Relaxed crystal structures

Ba2AlTaO6 (Fm-3m), relaxed in HSEsol:
{"group": "Fm-3m", "cell": {"a": 7.898}, "sites": [["Ba", "8c", 0.25, 0.25, 0.25], ["Al", "4a", 0, 0, 0], ["Ta", "4b", 0.5, 0.5, 0.5], ["O", "24e", 0.248, 0, 0]]}

BaLaMgTaO6 (R3), relaxed in HSE06:
{"group": "R3", "cell": {"a": 5.701, "c": 14.023}, "sites": [["Ba", "3a", 0, 0, 0.25], ["La", "3a", 0, 0, 0.7603], ["Mg", "3a", 0, 0, -0.001], ["Ta", "3a", 0, 0, 0.4983], ["O", "9b", 0.0986, 0.3457, 0.0809], ["O", "9b", 0.8675, 0.6638, 0.9073]]}

Ba2AlTaO6 (P-3m1), relaxed in HSE06:
{"group": "P-3m1", "cell": {"a": 5.708, "c": 13.892}, "sites": [["Ba", "2c", 0, 0, 0.2498], ["Ba", "2d", "1/3", "2/3", 0.1003], ["Ba", "2d", "1/3", "2/3", 0.4027], ["Ta", "1a", 0, 0, 0], ["Al", "1b", 0, 0, 0.5], ["Al", "2d", "1/3", "2/3", 0.8491], ["Ta", "2d", "1/3", "2/3", 0.6543], ["O", "6i", 0.5175, 0.4825, 0.2487], ["O", "6i", 0.8327, 0.1673, 0.0813], ["O", "6i", 0.8366, 0.1634, 0.4204]]}

Ba2AlTaO6 (P63mc), relaxed in HSE06:
{"group": "P6_3mc", "cell": {"a": 5.743, "c": 9.45}, "sites": [["Ba", "2a", 0, 0, 0], ["Ba", "2b", "1/3", "2/3", 0.2203], ["Al", "2b", "1/3", "2/3", 0.5714], ["Ta", "2b", "1/3", "2/3", 0.8519], ["O", "6c", 0.503, 0.497, -0.0348], ["O", "6c", 0.1856, 0.8144, 0.7111]]}

Ba2AlTaO6 (P63mc), relaxed in HSE06:
{"group": "P6_3mc", "cell": {"a": 5.681, "c": 18.533}, "sites": [["Ba", "2a", 0, 0, 0], ["Ba", "2b", "1/3", "2/3", 0.2479], ["Ba", "2b", "1/3", "2/3", 0.6354], ["Ba", "2b", "1/3", "2/3", 0.8668], ["Ta", "2b", "1/3", "2/3", 0.0575], ["Al", "2a", 0, 0, 0.175], ["Ta", "2a", 0, 0, 0.3195], ["Al", "2b", "1/3", "2/3", 0.4391], ["O", "6c", 0.5005, 0.4995, -0.0023], ["O", "6c", 0.1658, 0.8342, 0.1211], ["O", "6c", 0.8504, 0.1496, 0.2472], ["O", "6c", 0.17, 0.83, 0.3766]]}

Ba2AlTaO6 (R-3m), relaxed in HSE06:
{"group": "R-3m", "cell": {"a": 5.731, "c": 28.176}, "sites": [["Ba", "6c", 0, 0, 0.1275], ["Ba", "6c", 0, 0, 0.2832], ["Al", "6c", 0, 0, 0.4053], ["Ta", "3a", 0, 0, 0], ["Ta", "3b", 0, 0, 0.5], ["O", "18h", 0.1518, 0.8482, 0.455], ["O", "18h", 0.1664, 0.8336, 0.6267]]}
